Relaxed point defects in Sc2Nb2C3 (R-3m)

Each is one defect in a periodic cell, named by the atoms that it adds and removes. Nearby atoms may have rearranged, and its site needn't be the most stable one. Unless it was free, the lattice is the bulk crystal's, which may come from another functional.

One interstitial He atom (C21HeNb14Sc14), relaxed in r2SCAN with the lattice free:
50
Lattice="-8.091 -2.8028 0 6.4728 -5.6056 0 -19.4183 3.7371 10.5563" pbc="T T T"
Nb -4.845 -6.543 1.189
Nb -1.617 -6.533 1.189
Nb -6.471 -3.735 1.186
Nb -3.24 -3.742 1.189
Nb 0.005 -3.739 1.186
Nb -4.852 -0.935 1.193
Nb -1.618 -0.937 1.186
C -8.088 -4.672 2.512
C -4.848 -4.672 2.524
C -1.618 -4.675 2.524
C 1.625 -4.676 2.528
C -9.708 -1.865 2.524
C -6.469 -1.864 2.528
C -3.239 -1.871 2.528
Sc -9.733 -5.623 3.705
Sc -6.443 -5.62 3.705
Sc -11.321 -2.808 3.738
Sc -8.09 -2.773 3.705
Sc -4.858 -2.804 3.738
Sc -9.707 -0.001 3.739
Sc -6.468 0.005 3.738
He -8.088 -4.672 4.901
Sc -14.562 -4.67 6.755
Sc -11.326 -4.674 6.755
Sc -16.179 -1.871 6.757
Sc -12.941 -1.869 6.755
Sc -9.708 -1.868 6.757
Sc -14.561 0.934 6.828
Sc -11.323 0.934 6.757
C -17.798 -2.803 7.961
C -14.559 -2.805 7.962
C -11.327 -2.804 7.962
C -22.652 0.007 7.972
C -19.415 0.002 7.962
C -16.186 -0.004 7.972
C -12.937 -0.005 7.972
Nb -19.417 -3.736 9.301
Nb -16.181 -3.739 9.301
Nb -21.032 -0.931 9.309
Nb -17.795 -0.935 9.301
Nb -14.559 -0.939 9.309
Nb -19.416 1.868 9.296
Nb -16.184 1.868 9.309
C -22.652 -1.869 10.524
C -19.412 -1.869 10.524
C -16.181 -1.872 10.524
C -12.941 -1.871 10.524
C -24.272 0.936 10.524
C -21.034 0.936 10.524
C -17.8 0.933 10.524
